Relaxed surfaces of C (R-3m)

Miller indices refer to the conventional cell with roughly a = 9.2 Å, c = 24.6 Å. A slab's termination, or an adsorbate's site, needn't be the most stable one. Unless it was free, the lattice is the bulk crystal's, which may come from another functional.

A (10-14) slab (C300), relaxed in r2SCAN+rVV10 with the first 120 atoms held:
300
Lattice="9.1472 0 0 0 13.3718 0 0 0 38.8955" pbc="T T F"
C 2.334 10.212 14.677
C 6.813 10.212 14.677
C 3.781 8.305 14.828
C 5.366 8.305 14.828
C 1.179 4.301 15.008
C 7.968 4.301 15.008
C 0 11.021 15.014
C 3.039 5.839 15.251
C 6.108 5.839 15.251
C 3.099 8.602 16.144
C 6.048 8.602 16.144
C 2.538 10.005 16.149
C 6.609 10.005 16.149
C 3.876 1.363 16.226
C 5.272 1.363 16.226
C 3.168 0.134 16.283
C 5.98 0.134 16.283
C 0.723 4.665 16.302
C 8.424 4.665 16.302
C 0 10.725 16.328
C 3.869 12.312 16.307
C 5.278 12.312 16.307
C 2.585 6.224 16.502
C 6.562 6.224 16.502
C 2.604 7.628 16.932
C 6.543 7.628 16.932
C 3.152 2.352 16.994
C 5.995 2.352 16.994
C 1.421 5.62 17.044
C 7.726 5.62 17.044
C 1.243 10.254 17.047
C 7.904 10.254 17.047
C 3.331 11.089 16.99
C 5.817 11.089 16.99
C 1.969 0.343 17.106
C 7.178 0.343 17.106
C 1.988 1.747 17.536
C 7.159 1.747 17.536
C 3.851 3.307 17.735
C 5.297 3.307 17.735
C 0.705 9.032 17.73
C 8.442 9.032 17.73
C 4.574 10.619 17.71
C 0.698 6.609 17.812
C 8.449 6.609 17.812
C 1.406 7.838 17.754
C 7.741 7.838 17.754
C 2.035 11.338 17.889
C 7.112 11.338 17.889
C 1.474 12.742 17.894
C 7.673 12.742 17.894
C 1.535 2.133 18.786
C 7.612 2.133 18.786
C 3.394 3.671 19.029
C 5.753 3.671 19.029
C 4.574 10.323 19.024
C 0.792 13.039 19.209
C 8.355 13.039 19.209
C 2.24 11.132 19.361
C 6.908 11.132 19.361
C 2.24 3.097 19.535
C 6.908 3.097 19.535
C 0.792 1.19 19.686
C 8.355 1.19 19.686
C 4.574 3.906 19.872
C 3.394 10.558 19.866
C 5.753 10.558 19.866
C 1.535 12.096 20.109
C 7.612 12.096 20.109
C 1.474 1.487 21.002
C 7.673 1.487 21.002
C 2.035 2.891 21.007
C 7.112 2.891 21.007
C 1.406 6.391 21.141
C 7.741 6.391 21.141
C 0.698 7.62 21.084
C 8.449 7.62 21.084
C 4.574 3.61 21.186
C 0.705 5.197 21.165
C 8.442 5.197 21.165
C 3.851 10.922 21.16
C 5.297 10.922 21.16
C 1.988 12.482 21.36
C 7.159 12.482 21.36
C 1.969 0.514 21.79
C 7.178 0.514 21.79
C 1.243 3.975 21.848
C 7.904 3.975 21.848
C 3.331 3.14 21.905
C 5.817 3.14 21.905
C 1.421 8.609 21.852
C 7.726 8.609 21.852
C 3.152 11.877 21.902
C 5.995 11.877 21.902
C 2.604 6.601 21.964
C 6.543 6.601 21.964
C 2.585 8.005 22.394
C 6.562 8.005 22.394
C 3.168 0.723 22.612
C 5.98 0.723 22.612
C 3.869 1.917 22.588
C 5.278 1.917 22.588
C 0 3.504 22.568
C 0.723 9.564 22.593
C 8.424 9.564 22.593
C 2.538 4.224 22.747
C 6.609 4.224 22.747
C 3.876 12.866 22.67
C 5.272 12.866 22.67
C 3.099 5.627 22.752
C 6.048 5.627 22.752
C 3.039 8.39 23.644
C 6.108 8.39 23.644
C 0 3.208 23.882
C 1.179 9.928 23.887
C 7.968 9.928 23.887
C 3.781 5.924 24.067
C 5.366 5.924 24.067
C 2.334 4.017 24.219
C 6.813 4.017 24.219
C 3.151 1.115 6.498
C 5.996 1.115 6.498
C 3.878 2.357 6.453
C 5.269 2.357 6.453
C 3.851 13.281 6.535
C 5.296 13.281 6.535
C 3.147 3.329 7.237
C 6 3.329 7.237
C 1.972 1.308 7.309
C 7.175 1.308 7.309
C 3.405 12.243 7.421
C 5.742 12.243 7.421
C 1.98 2.703 7.768
C 7.168 2.703 7.768
C 3.85 4.258 8.008
C 5.297 4.258 8.008
C 4.574 11.6 7.976
C 1.517 0.297 8.127
C 7.63 0.297 8.127
C 2.273 12.458 8.216
C 6.874 12.458 8.216
C 1.538 3.043 9.039
C 7.609 3.043 9.039
C 3.394 4.588 9.314
C 5.754 4.588 9.314
C 4.574 11.189 9.305
C 0.795 0.559 9.439
C 8.352 0.559 9.439
C 2.269 12.024 9.595
C 6.878 12.024 9.595
C 2.245 3.994 9.809
C 6.902 3.994 9.809
C 0.797 2.08 9.931
C 8.351 2.08 9.931
C 3.404 11.399 10.127
C 5.743 11.399 10.127
C 4.574 4.805 10.163
C 1.516 12.965 10.357
C 7.632 12.965 10.357
C 1.481 2.357 11.25
C 7.667 2.357 11.25
C 2.04 3.76 11.277
C 7.107 3.76 11.277
C 0.705 6.06 11.446
C 8.443 6.06 11.446
C 1.408 7.254 11.417
C 7.74 7.254 11.417
C 0.699 8.484 11.358
C 8.448 8.484 11.358
C 3.849 11.752 11.441
C 5.298 11.752 11.441
C 4.574 4.479 11.468
C 1.976 13.339 11.601
C 7.171 13.339 11.601
C 1.967 1.374 12.033
C 7.18 1.374 12.033
C 1.243 4.836 12.13
C 7.904 4.836 12.13
C 1.422 9.472 12.132
C 7.725 9.472 12.132
C 3.331 4.001 12.181
C 5.817 4.001 12.181
C 2.605 7.461 12.244
C 6.542 7.461 12.244
C 3.151 12.725 12.153
C 5.996 12.725 12.153
C 2.586 8.865 12.675
C 6.561 8.865 12.675
C 0 4.362 12.848
C 3.873 0.345 12.915
C 5.274 0.345 12.915
C 3.166 1.576 12.862
C 5.982 1.576 12.862
C 3.867 2.77 12.853
C 5.28 2.77 12.853
C 0.724 10.426 12.875
C 8.423 10.426 12.875
C 2.537 5.083 13.029
C 6.61 5.083 13.029
C 3.098 6.487 13.034
C 6.049 6.487 13.034
C 3.04 9.249 13.928
C 6.108 9.249 13.928
C 0 4.065 14.163
C 1.18 10.788 14.17
C 7.967 10.788 14.17
C 3.781 6.782 14.35
C 5.367 6.782 14.35
C 2.335 4.874 14.501
C 6.813 4.874 14.501
C 2.335 9.355 24.394
C 6.813 9.355 24.394
C 3.781 7.447 24.545
C 5.367 7.447 24.545
C 1.18 3.441 24.725
C 7.967 3.441 24.725
C 0 10.164 24.732
C 3.04 4.98 24.968
C 6.108 4.98 24.968
C 3.098 7.742 25.862
C 6.049 7.742 25.862
C 2.537 9.146 25.866
C 6.61 9.146 25.866
C 3.873 0.512 25.98
C 5.274 0.512 25.98
C 0.724 3.803 26.02
C 8.423 3.803 26.02
C 0 9.867 26.047
C 3.867 11.459 26.042
C 5.28 11.459 26.042
C 3.166 12.653 26.033
C 5.982 12.653 26.033
C 2.586 5.364 26.22
C 6.561 5.364 26.22
C 3.151 1.504 26.743
C 5.996 1.504 26.743
C 2.605 6.768 26.651
C 6.542 6.768 26.651
C 3.331 10.228 26.715
C 5.817 10.228 26.715
C 1.422 4.757 26.764
C 7.725 4.757 26.764
C 1.243 9.393 26.766
C 7.904 9.393 26.766
C 1.967 12.855 26.862
C 7.18 12.855 26.862
C 1.976 0.89 27.295
C 7.171 0.89 27.295
C 0.705 8.169 27.449
C 8.443 8.169 27.449
C 4.574 9.75 27.427
C 3.849 2.477 27.455
C 5.298 2.477 27.455
C 0.699 5.745 27.537
C 8.448 5.745 27.537
C 1.408 6.975 27.479
C 7.74 6.975 27.479
C 2.04 10.469 27.618
C 7.107 10.469 27.618
C 1.481 11.872 27.646
C 7.667 11.872 27.646
C 1.516 1.264 28.539
C 7.632 1.264 28.539
C 4.574 9.424 28.733
C 3.404 2.83 28.769
C 5.743 2.83 28.769
C 0.797 12.149 28.965
C 8.351 12.149 28.965
C 2.245 10.235 29.086
C 6.902 10.235 29.086
C 2.269 2.205 29.301
C 6.878 2.205 29.301
C 0.795 0.299 29.456
C 8.352 0.299 29.456
C 4.574 3.04 29.591
C 3.394 9.641 29.581
C 5.754 9.641 29.581
C 1.538 11.186 29.857
C 7.609 11.186 29.857
C 2.273 1.771 30.68
C 6.874 1.771 30.68
C 1.517 0.56 30.769
C 7.63 0.56 30.769
C 4.574 2.629 30.92
C 3.85 9.971 30.887
C 5.297 9.971 30.887
C 1.98 11.526 31.127
C 7.168 11.526 31.127
C 3.405 1.986 31.474
C 5.742 1.986 31.474
C 1.972 12.921 31.587
C 7.175 12.921 31.587
C 3.147 10.9 31.658
C 6 10.9 31.658
C 3.851 0.948 32.36
C 5.296 0.948 32.36
C 3.878 11.872 32.442
C 5.269 11.872 32.442
C 3.151 13.114 32.397
C 5.996 13.114 32.397

A (01-15) slab (C300), relaxed in r2SCAN+rVV10 with the first 120 atoms held:
300
Lattice="9.1472 0 0 4.5736 15.5422 0 0 0 36.3263" pbc="T T F"
C 8.442 11.84 14.288
C 9.852 11.84 14.288
C 6.048 13.477 14.436
C 12.246 13.477 14.436
C 5.366 14.814 14.615
C 12.928 14.814 14.615
C 1.969 1.986 14.717
C 7.178 1.986 14.717
C 3.168 2.83 14.807
C 5.98 2.83 14.807
C 3.851 7.968 14.869
C 5.297 7.968 14.869
C 3.394 9.307 14.978
C 5.753 9.307 14.978
C 4.574 10.179 15.05
C 3.152 6.94 15.507
C 5.995 6.94 15.507
C 6.908 9.582 15.691
C 11.387 9.582 15.691
C 7.904 12.056 15.672
C 10.39 12.056 15.672
C 4.574 11.308 15.784
C 6.609 12.985 15.751
C 11.685 12.985 15.751
C 6.108 15.331 15.812
C 12.186 15.331 15.812
C 1.988 1.095 15.884
C 7.159 1.095 15.884
C 3.876 2.457 15.979
C 5.272 2.457 15.979
C 3.876 5.877 16.168
C 5.272 5.877 16.168
C 7.159 7.239 16.262
C 11.136 7.239 16.262
C 7.612 8.545 16.335
C 10.682 8.545 16.335
C 7.112 10.89 16.396
C 11.183 10.89 16.396
C 9.147 12.568 16.363
C 5.817 11.819 16.475
C 12.478 11.819 16.475
C 6.813 14.294 16.456
C 11.481 14.294 16.456
C 3.152 1.393 16.64
C 5.995 1.393 16.64
C 9.147 13.696 17.097
C 7.968 14.568 17.169
C 10.326 14.568 17.169
C 3.851 0.366 17.278
C 5.297 0.366 17.278
C 3.168 5.503 17.34
C 5.98 5.503 17.34
C 1.969 6.347 17.429
C 7.178 6.347 17.429
C 8.355 9.061 17.532
C 9.94 9.061 17.532
C 7.673 10.398 17.71
C 10.622 10.398 17.71
C 3.869 12.035 17.858
C 5.278 12.035 17.858
C 3.869 5.111 18.468
C 5.278 5.111 18.468
C 7.673 6.748 18.616
C 10.622 6.748 18.616
C 8.355 8.085 18.794
C 9.94 8.085 18.794
C 7.178 10.799 18.897
C 11.117 10.799 18.897
C 0.723 1.238 19.049
C 8.424 1.238 19.049
C 5.98 11.643 18.986
C 12.315 11.643 18.986
C 1.179 2.578 19.157
C 7.968 2.578 19.157
C 9.147 3.45 19.229
C 1.421 0.211 19.687
C 7.726 0.211 19.687
C 2.334 2.853 19.871
C 6.813 2.853 19.871
C 3.331 5.327 19.852
C 5.817 5.327 19.852
C 2.035 6.256 19.93
C 7.112 6.256 19.93
C 9.147 4.579 19.963
C 7.612 8.601 19.991
C 10.682 8.601 19.991
C 7.159 9.908 20.064
C 11.136 9.908 20.064
C 3.876 11.27 20.158
C 5.272 11.27 20.158
C 5.272 14.689 20.347
C 13.023 14.689 20.347
C 2.585 0.509 20.442
C 6.562 0.509 20.442
C 3.039 1.816 20.515
C 6.108 1.816 20.515
C 4.574 5.838 20.543
C 2.538 4.161 20.576
C 6.609 4.161 20.576
C 2.24 7.564 20.635
C 6.908 7.564 20.635
C 7.904 5.09 20.654
C 10.39 5.09 20.654
C 3.152 10.206 20.819
C 5.995 10.206 20.819
C 4.574 6.967 21.277
C 3.394 7.839 21.349
C 5.753 7.839 21.349
C 3.851 9.179 21.457
C 5.297 9.179 21.457
C 5.98 14.316 21.52
C 12.315 14.316 21.52
C 7.178 15.16 21.609
C 11.117 15.16 21.609
C 3.781 2.332 21.712
C 5.366 2.332 21.712
C 3.099 3.669 21.89
C 6.048 3.669 21.89
C 8.442 5.306 22.038
C 9.852 5.306 22.038
C 8.422 5.875 6.47
C 9.872 5.875 6.47
C 7.978 7.229 6.591
C 10.316 7.229 6.591
C 9.147 8.073 6.678
C 7.724 4.873 7.139
C 10.57 4.873 7.139
C 2.303 7.514 7.362
C 6.844 7.514 7.362
C 9.147 9.179 7.52
C 8.447 3.816 7.809
C 9.848 3.816 7.809
C 2.597 5.179 7.905
C 6.55 5.179 7.905
C 3.057 6.476 7.983
C 6.09 6.476 7.983
C 6.846 8.66 8.242
C 11.448 8.66 8.242
C 7.979 9.48 8.314
C 10.316 9.48 8.314
C 1.407 3.442 8.982
C 7.74 3.442 8.982
C 2.605 4.29 9.078
C 6.542 4.29 9.078
C 3.778 7.005 9.204
C 5.369 7.005 9.204
C 3.058 8.328 9.409
C 6.089 8.328 9.409
C 8.425 9.956 9.592
C 9.87 9.956 9.592
C 8.442 3.042 10.107
C 9.853 3.042 10.107
C 3.092 4.686 10.27
C 6.055 4.686 10.27
C 3.777 6.019 10.463
C 5.37 6.019 10.463
C 2.602 8.748 10.64
C 6.545 8.748 10.64
C 7.724 9.574 10.736
C 10.57 9.574 10.736
C 8.423 14.694 10.682
C 9.872 14.694 10.682
C 3.393 0.492 10.79
C 5.754 0.492 10.79
C 4.574 1.365 10.865
C 7.724 13.667 11.322
C 10.571 13.667 11.322
C 2.239 0.767 11.507
C 6.908 0.767 11.507
C 1.243 3.246 11.493
C 7.904 3.246 11.493
C 4.574 2.495 11.6
C 2.534 4.177 11.579
C 6.613 4.177 11.579
C 3.035 6.526 11.674
C 6.112 6.526 11.674
C 2.592 7.834 11.788
C 6.555 7.834 11.788
C 8.452 9.188 11.918
C 9.842 9.188 11.918
C 8.449 12.606 11.987
C 9.845 12.606 11.987
C 6.559 13.965 12.078
C 11.736 13.965 12.078
C 2.037 2.076 12.214
C 7.111 2.076 12.214
C 9.147 3.749 12.189
C 6.107 15.273 12.152
C 12.187 15.273 12.152
C 3.331 3.005 12.294
C 5.816 3.005 12.294
C 2.329 5.475 12.303
C 6.818 5.475 12.303
C 7.724 8.117 12.557
C 10.571 8.117 12.557
C 9.147 4.864 12.943
C 7.968 5.735 13.028
C 10.327 5.735 13.028
C 8.425 7.075 13.166
C 9.87 7.075 13.166
C 7.741 12.233 13.16
C 10.554 12.233 13.16
C 6.541 13.076 13.248
C 11.753 13.076 13.248
C 0.793 0.248 13.351
C 8.354 0.248 13.351
C 1.476 1.584 13.529
C 7.671 1.584 13.529
C 3.869 3.221 13.677
C 5.278 3.221 13.677
C 5.278 13.925 22.649
C 13.016 13.925 22.649
C 3.098 0.02 22.797
C 6.049 0.02 22.797
C 3.781 1.356 22.975
C 5.367 1.356 22.975
C 2.606 4.07 23.078
C 6.541 4.07 23.078
C 7.741 4.914 23.166
C 10.554 4.914 23.166
C 8.425 10.071 23.161
C 9.87 10.071 23.161
C 7.968 11.412 23.298
C 10.327 11.412 23.298
C 9.147 12.283 23.384
C 7.724 9.029 23.769
C 10.571 9.029 23.769
C 6.818 11.672 24.023
C 11.476 11.672 24.023
C 5.816 14.141 24.033
C 12.478 14.141 24.033
C 9.147 13.397 24.137
C 7.111 15.07 24.112
C 11.184 15.07 24.112
C 3.04 1.873 24.174
C 6.107 1.873 24.174
C 2.588 3.182 24.249
C 6.559 3.182 24.249
C 8.449 4.54 24.339
C 9.845 4.54 24.339
C 8.452 7.958 24.409
C 9.842 7.958 24.409
C 6.555 9.312 24.538
C 11.74 9.312 24.538
C 6.112 10.62 24.653
C 12.183 10.62 24.653
C 6.613 12.97 24.748
C 11.681 12.97 24.748
C 4.574 14.652 24.726
C 2.335 0.837 24.819
C 6.813 0.837 24.819
C 7.904 13.9 24.833
C 10.39 13.9 24.833
C 1.424 3.48 25.005
C 7.724 3.48 25.005
C 9.147 0.239 25.462
C 1.18 1.112 25.536
C 7.967 1.112 25.536
C 0.724 2.452 25.645
C 8.423 2.452 25.645
C 7.724 7.572 25.59
C 10.57 7.572 25.59
C 2.602 8.398 25.686
C 6.545 8.398 25.686
C 3.777 11.127 25.863
C 5.37 11.127 25.863
C 6.055 12.46 26.057
C 12.239 12.46 26.057
C 8.442 14.104 26.22
C 9.853 14.104 26.22
C 8.425 7.191 26.734
C 9.87 7.191 26.734
C 3.058 8.818 26.917
C 6.089 8.818 26.917
C 3.778 10.141 27.122
C 5.369 10.141 27.122
C 6.542 12.856 27.248
C 11.752 12.856 27.248
C 7.74 13.704 27.344
C 10.555 13.704 27.344
C 7.979 7.667 28.012
C 10.316 7.667 28.012
C 6.846 8.486 28.084
C 11.448 8.486 28.084
C 6.09 10.67 28.343
C 12.204 10.67 28.343
C 6.55 11.968 28.421
C 11.744 11.968 28.421
C 8.447 13.331 28.517
C 9.848 13.331 28.517
C 9.147 7.967 28.806
C 6.844 9.632 28.965
C 11.451 9.632 28.965
C 7.724 12.274 29.188
C 10.57 12.274 29.188
C 9.147 9.073 29.648
C 7.978 9.917 29.735
C 10.316 9.917 29.735
C 8.422 11.271 29.856
C 9.872 11.271 29.856

A (10-14) slab (C300), relaxed in r2SCAN+rVV10 with the first 120 atoms held:
300
Lattice="9.1504 0 0 0 13.3561 0 0 0 38.8623" pbc="T T F"
C 2.335 10.167 14.665
C 6.815 10.167 14.665
C 3.782 8.258 14.821
C 5.368 8.258 14.821
C 1.18 4.252 15.009
C 7.97 4.252 15.009
C 0 10.978 15.001
C 3.041 5.792 15.249
C 6.11 5.792 15.249
C 3.101 8.558 16.137
C 6.05 8.558 16.137
C 2.539 9.962 16.138
C 6.611 9.962 16.138
C 3.877 1.338 16.205
C 5.274 1.338 16.205
C 3.168 0.108 16.264
C 5.982 0.108 16.264
C 0.724 4.619 16.304
C 8.427 4.619 16.304
C 0 10.682 16.316
C 3.87 12.27 16.291
C 5.28 12.27 16.291
C 2.587 6.18 16.5
C 6.563 6.18 16.5
C 2.606 7.586 16.928
C 6.544 7.586 16.928
C 3.153 2.329 16.971
C 5.997 2.329 16.971
C 1.422 5.576 17.044
C 7.728 5.576 17.044
C 1.243 10.213 17.037
C 7.907 10.213 17.037
C 3.332 11.048 16.978
C 5.818 11.048 16.978
C 1.969 0.319 17.087
C 7.181 0.319 17.087
C 1.988 1.725 17.515
C 7.162 1.725 17.515
C 3.852 3.287 17.711
C 5.299 3.287 17.711
C 0.705 8.992 17.724
C 8.445 8.992 17.724
C 4.575 10.579 17.699
C 0.699 6.567 17.81
C 8.452 6.567 17.81
C 1.407 7.797 17.75
C 7.743 7.797 17.75
C 2.036 11.299 17.877
C 7.114 11.299 17.877
C 1.475 12.703 17.878
C 7.676 12.703 17.878
C 1.535 2.113 18.765
C 7.616 2.113 18.765
C 3.395 3.653 19.006
C 5.755 3.653 19.006
C 4.575 10.284 19.014
C 0.793 13.003 19.194
C 8.358 13.003 19.194
C 2.24 11.094 19.35
C 6.91 11.094 19.35
C 2.24 3.08 19.513
C 6.91 3.08 19.513
C 0.793 1.171 19.668
C 8.358 1.171 19.668
C 4.575 3.891 19.848
C 3.395 10.521 19.857
C 5.755 10.521 19.857
C 1.535 12.061 20.097
C 7.616 12.061 20.097
C 1.475 1.471 20.984
C 7.676 1.471 20.984
C 2.036 2.875 20.986
C 7.114 2.875 20.986
C 0.705 5.182 21.139
C 8.445 5.182 21.139
C 1.407 6.377 21.112
C 7.743 6.377 21.112
C 0.699 7.607 21.052
C 8.452 7.607 21.052
C 4.575 3.595 21.163
C 3.852 10.888 21.151
C 5.299 10.888 21.151
C 1.988 12.449 21.348
C 7.162 12.449 21.348
C 1.969 0.499 21.775
C 7.181 0.499 21.775
C 1.243 3.961 21.825
C 7.907 3.961 21.825
C 1.422 8.598 21.819
C 7.728 8.598 21.819
C 3.332 3.126 21.884
C 5.818 3.126 21.884
C 2.606 6.588 21.934
C 6.544 6.588 21.934
C 3.153 11.845 21.891
C 5.997 11.845 21.891
C 2.587 7.994 22.362
C 6.563 7.994 22.362
C 0 3.492 22.546
C 3.168 0.71 22.598
C 5.982 0.71 22.598
C 3.87 1.905 22.571
C 5.28 1.905 22.571
C 0.724 9.556 22.559
C 8.427 9.556 22.559
C 2.539 4.212 22.724
C 6.611 4.212 22.724
C 3.101 5.616 22.726
C 6.05 5.616 22.726
C 3.877 12.836 22.658
C 5.274 12.836 22.658
C 3.041 8.382 23.613
C 6.11 8.382 23.613
C 0 3.196 23.861
C 1.18 9.922 23.853
C 7.97 9.922 23.853
C 3.782 5.916 24.041
C 5.368 5.916 24.041
C 2.335 4.007 24.197
C 6.815 4.007 24.197
C 3.153 1.038 6.514
C 5.998 1.038 6.514
C 3.88 2.281 6.464
C 5.271 2.281 6.464
C 3.853 13.189 6.556
C 5.297 13.189 6.556
C 3.149 3.255 7.244
C 6.001 3.255 7.244
C 1.974 1.235 7.323
C 7.177 1.235 7.323
C 3.407 12.155 7.446
C 5.744 12.155 7.446
C 1.981 2.632 7.777
C 7.17 2.632 7.777
C 3.852 4.188 8.011
C 5.299 4.188 8.011
C 4.575 11.514 8.003
C 1.518 0.227 8.145
C 7.633 0.227 8.145
C 2.274 12.373 8.239
C 6.876 12.373 8.239
C 1.539 2.977 9.046
C 7.612 2.977 9.046
C 3.395 4.523 9.315
C 5.755 4.523 9.315
C 4.575 11.109 9.333
C 0.795 0.494 9.456
C 8.355 0.494 9.456
C 2.271 11.945 9.62
C 6.88 11.945 9.62
C 2.246 3.932 9.812
C 6.904 3.932 9.812
C 0.797 2.018 9.942
C 8.354 2.018 9.942
C 4.575 4.744 10.162
C 3.406 11.323 10.154
C 5.744 11.323 10.154
C 1.516 12.889 10.378
C 7.634 12.889 10.378
C 1.481 2.301 11.26
C 7.669 2.301 11.26
C 2.041 3.704 11.281
C 7.11 3.704 11.281
C 0.705 6.005 11.445
C 8.446 6.005 11.445
C 1.408 7.199 11.413
C 7.743 7.199 11.413
C 0.699 8.428 11.352
C 8.451 8.428 11.352
C 4.575 4.425 11.47
C 3.851 11.682 11.466
C 5.299 11.682 11.466
C 1.978 13.269 11.62
C 7.173 13.269 11.62
C 1.969 1.321 12.047
C 7.182 1.321 12.047
C 1.243 4.783 12.131
C 7.907 4.783 12.131
C 1.422 9.418 12.123
C 7.728 9.418 12.123
C 3.332 3.948 12.184
C 5.819 3.948 12.184
C 2.605 7.408 12.24
C 6.545 7.408 12.24
C 3.153 12.657 12.174
C 5.998 12.657 12.174
C 2.586 8.813 12.668
C 6.564 8.813 12.668
C 3.875 0.296 12.932
C 5.276 0.296 12.932
C 3.167 1.526 12.874
C 5.983 1.526 12.874
C 3.869 2.72 12.859
C 5.281 2.72 12.859
C 0 4.31 12.85
C 0.724 10.375 12.864
C 8.427 10.375 12.864
C 2.538 5.031 13.029
C 6.613 5.031 13.029
C 3.098 6.435 13.031
C 6.052 6.435 13.031
C 3.04 9.201 13.919
C 6.11 9.201 13.919
C 0 4.015 14.166
C 1.18 10.741 14.158
C 7.97 10.741 14.158
C 3.782 6.734 14.346
C 5.368 6.734 14.346
C 2.335 4.825 14.502
C 6.815 4.825 14.502
C 2.335 9.349 24.36
C 6.815 9.349 24.36
C 3.782 7.44 24.516
C 5.368 7.44 24.516
C 1.18 3.433 24.704
C 7.97 3.433 24.704
C 0 10.159 24.697
C 3.04 4.973 24.944
C 6.11 4.973 24.944
C 3.098 7.739 25.831
C 6.052 7.739 25.831
C 2.538 9.143 25.833
C 6.613 9.143 25.833
C 3.875 0.522 25.931
C 5.276 0.522 25.931
C 0.724 3.8 25.998
C 8.427 3.8 25.998
C 0 9.864 26.012
C 3.869 11.454 26.003
C 5.281 11.454 26.003
C 3.167 12.648 25.989
C 5.983 12.648 25.989
C 2.586 5.361 26.195
C 6.564 5.361 26.195
C 2.605 6.766 26.623
C 6.545 6.766 26.623
C 3.153 1.517 26.688
C 5.998 1.517 26.688
C 1.422 4.756 26.739
C 7.728 4.756 26.739
C 1.243 9.391 26.732
C 7.907 9.391 26.732
C 3.332 10.226 26.678
C 5.819 10.226 26.678
C 1.969 12.853 26.816
C 7.182 12.853 26.816
C 1.978 0.905 27.242
C 7.173 0.905 27.242
C 3.851 2.492 27.396
C 5.299 2.492 27.396
C 1.408 6.975 27.449
C 7.743 6.975 27.449
C 0.705 8.169 27.417
C 8.446 8.169 27.417
C 4.575 9.749 27.393
C 0.699 5.746 27.511
C 8.451 5.746 27.511
C 2.041 10.47 27.581
C 7.11 10.47 27.581
C 1.481 11.874 27.603
C 7.669 11.874 27.603
C 1.516 1.285 28.485
C 7.634 1.285 28.485
C 3.406 2.851 28.708
C 5.744 2.851 28.708
C 4.575 9.431 28.7
C 0.797 12.156 28.921
C 8.354 12.156 28.921
C 2.246 10.242 29.05
C 6.904 10.242 29.05
C 2.271 2.229 29.243
C 6.88 2.229 29.243
C 0.795 0.324 29.406
C 8.355 0.324 29.406
C 4.575 3.065 29.529
C 3.395 9.651 29.547
C 5.755 9.651 29.547
C 1.539 11.197 29.817
C 7.612 11.197 29.817
C 2.274 1.801 30.623
C 6.876 1.801 30.623
C 1.518 0.591 30.717
C 7.633 0.591 30.717
C 4.575 2.66 30.86
C 3.852 9.987 30.852
C 5.299 9.987 30.852
C 1.981 11.542 31.085
C 7.17 11.542 31.085
C 3.407 2.02 31.417
C 5.744 2.02 31.417
C 1.974 12.939 31.539
C 7.177 12.939 31.539
C 3.149 10.919 31.618
C 6.001 10.919 31.618
C 3.853 0.985 32.306
C 5.297 0.985 32.306
C 3.153 13.136 32.349
C 5.998 13.136 32.349
C 3.88 11.894 32.398
C 5.271 11.894 32.398
